Relaxed crystal structures

TlOsOBr4 (C2/m), relaxed in vdW-DF3-opt2:
{"group": "C2/m", "cell": {"a": 12.659, "b": 3.717, "c": 7.67, "beta": 108.42}, "sites": [["Tl", "2a", 0, 0, 0], ["Os", "2d", 0, 0.5, 0.5], ["O", "2c", 0, 0, 0.5], ["Br", "4i", 0.3504, 0, 0.1901], ["Br", "4i", 0.3571, 0, 0.6641]]}

NbOBr2 (C2), relaxed in vdW-DF3-opt2:
{"group": "C2", "cell": {"a": 13.865, "b": 3.871, "c": 7.019, "beta": 105.47}, "sites": [["Nb", "4c", -0.0004, 0.03, 0.2148], ["O", "4c", -0.0014, 0.5067, 0.2216], ["Br", "4c", 0.157, 0.0008, 0.0847], ["Br", "4c", 0.1337, 0.9962, 0.569]]}

WO2Br2 (Cc), relaxed in vdW-DF3-opt2:
{"group": "Cc", "cell": {"a": 15.682, "b": 3.858, "c": 7.584, "beta": 103.96}, "sites": [["W", "4a", 0, 0.0532, 0.023], ["O", "4a", 0, 0.5147, 0.0114], ["O", "4a", 0, 0.0047, 0.2612], ["Br", "4a", 0.1615, -0.0043, 0.081], ["Br", "4a", 0.8385, -0.0044, 0.92]]}

InOBr (Pmmn), relaxed in vdW-DF3-opt2:
{"group": "Pmmn", "origin": 2, "cell": {"a": 4.076, "b": 3.656, "c": 8.649}, "sites": [["In", "2b", 0.25, 0.75, 0.1163], ["O", "2a", 0.25, 0.25, 0.9626], ["Br", "2a", 0.25, 0.25, 0.3435]]}

TlOBr (Pmmn), relaxed in vdW-DF3-opt2:
{"group": "Pmmn", "origin": 2, "cell": {"a": 4.206, "b": 3.811, "c": 8.702}, "sites": [["Tl", "2b", 0.25, 0.75, 0.1247], ["O", "2a", 0.25, 0.25, 0.9635], ["Br", "2a", 0.25, 0.25, 0.3552]]}

TlOBr (R-3m), relaxed in vdW-DF3-opt2:
{"group": "R-3m", "cell": {"a": 3.814, "c": 29.658}, "sites": [["Tl", "6c", 0, 0, 0.3838], ["O", "6c", 0, 0, 0.3032], ["Br", "6c", 0, 0, 0.1156]]}

NbOBr3 (C2), no spin, relaxed in vdW-DF3-opt2:
{"group": "C2", "cell": {"a": 15.732, "b": 3.931, "c": 9.838, "beta": 112.46}, "sites": [["Nb", "2a", 0, 0.051, 0], ["Nb", "2b", 0, 0.05, 0.5], ["O", "2a", 0, 0.5054, 0], ["O", "2b", 0, 0.5039, 0.5], ["Br", "4c", 0.1615, 0.9841, 0.1759], ["Br", "4c", 0.1596, 0.9778, 0.5174], ["Br", "4c", 0.9292, -0.0116, 0.2067]]}

NbWO3Br5 (P1), relaxed in vdW-DF3-opt2:
{"group": "P1", "cell": {"a": 7.985, "b": 3.848, "c": 8.977, "alpha": 90.28, "beta": 71.7, "gamma": 76.14}, "sites": [["W", "1a", 0, 0.055, 0], ["Nb", "1a", -0.0228, 0.0389, 0.4246], ["O", "1a", 0.0014, 0.5165, 0.9922], ["O", "1a", -0.0175, 0.5073, 0.4482], ["O", "1a", -0.0404, 1.0298, 0.2132], ["Br", "1a", 1.0967, -0.0636, 0.6921], ["Br", "1a", 0.3295, 0.8314, 0.9397], ["Br", "1a", 0.6842, 0.1508, 0.0084], ["Br", "1a", 0.3202, 0.8194, 0.3079], ["Br", "1a", 0.6463, 0.1582, 0.577]]}

NbMoO3Br5 (P1), no spin, relaxed in vdW-DF3-opt2:
{"group": "P1", "cell": {"a": 7.92, "b": 3.902, "c": 8.888, "alpha": 90.02, "beta": 72.02, "gamma": 75.71}, "sites": [["Mo", "1a", 0, 0.055, 0], ["Nb", "1a", -0.0211, 0.0287, 0.4261], ["O", "1a", 0.0026, 0.4964, 0.989], ["O", "1a", -0.0161, 0.4874, 0.4408], ["O", "1a", -0.0408, 1.0103, 0.2129], ["Br", "1a", 1.1045, -0.0962, 0.6848], ["Br", "1a", 0.3298, 0.8072, 0.9394], ["Br", "1a", 0.6873, 0.1236, -0.002], ["Br", "1a", 0.3259, 0.7944, 0.3013], ["Br", "1a", 0.6469, 0.1369, 0.5799]]}

TlYO2Br2 (P21/m), relaxed in vdW-DF3-opt2:
{"group": "P2_1/m", "cell": {"a": 8.405, "b": 3.818, "c": 8.799, "beta": 89.96}, "sites": [["Tl", "2e", 0.1232, 0.75, 0.1206], ["Y", "2e", 0.6236, 0.75, 0.1198], ["O", "2e", 0.127, 0.25, 0.9637], ["O", "2e", 0.6207, 0.25, 0.9753], ["Br", "2e", 0.1354, 0.25, 0.3469], ["Br", "2e", 0.6297, 0.25, 0.3569]]}

MoO2Br2 (Cc), relaxed in vdW-DF3-opt2:
{"group": "Cc", "cell": {"a": 15.448, "b": 3.9, "c": 7.627, "beta": 104.17}, "sites": [["Mo", "4a", 0, 0.0672, 0.034], ["O", "4a", 0, 0.5121, 0.0163], ["O", "4a", 0, 0.0094, 0.2635], ["Br", "4a", 0.1623, 0.9855, 0.0754], ["Br", "4a", 0.8377, 0.9851, 0.9146]]}

NbOBr2Cl (C2), relaxed in vdW-DF3-opt2:
{"group": "C2", "cell": {"a": 15.762, "b": 3.933, "c": 9.464, "beta": 110.86}, "sites": [["Nb", "2a", 0, 0.0511, 0], ["Nb", "2b", 0, 0.05, 0.5], ["O", "2a", 0, 0.5042, 0], ["O", "2b", 0, 0.5027, 0.5], ["Br", "4c", 0.1616, 0.9828, 0.165], ["Br", "4c", 0.1601, 0.9768, 0.5236], ["Cl", "4c", 0.945, 0.989, 0.2172]]}

TlNbOBr4 (C2), relaxed in vdW-DF3-opt2:
{"group": "C2", "cell": {"a": 13.012, "b": 3.954, "c": 7.669, "beta": 107.67}, "sites": [["Tl", "2a", 0, 0, 0], ["Nb", "2b", 0, 0.5495, 0.5], ["O", "2b", 0, 0.0029, 0.5], ["Br", "4c", 0.3522, -0.0088, 0.191], ["Br", "4c", 0.3564, -0.0089, 0.6635]]}

WO2Br2 (Cc), relaxed in optB86b-vdW:
{"group": "Cc", "cell": {"a": 15.777, "b": 3.859, "c": 7.603, "beta": 103.89}, "sites": [["W", "4a", 0, 0.0519, 0.023], ["O", "4a", 0, 0.5135, 0.0104], ["O", "4a", 0, 0.0049, 0.2601], ["Br", "4a", 0.1604, -0.0056, 0.0787], ["Br", "4a", 0.8396, -0.0057, 0.9189]]}
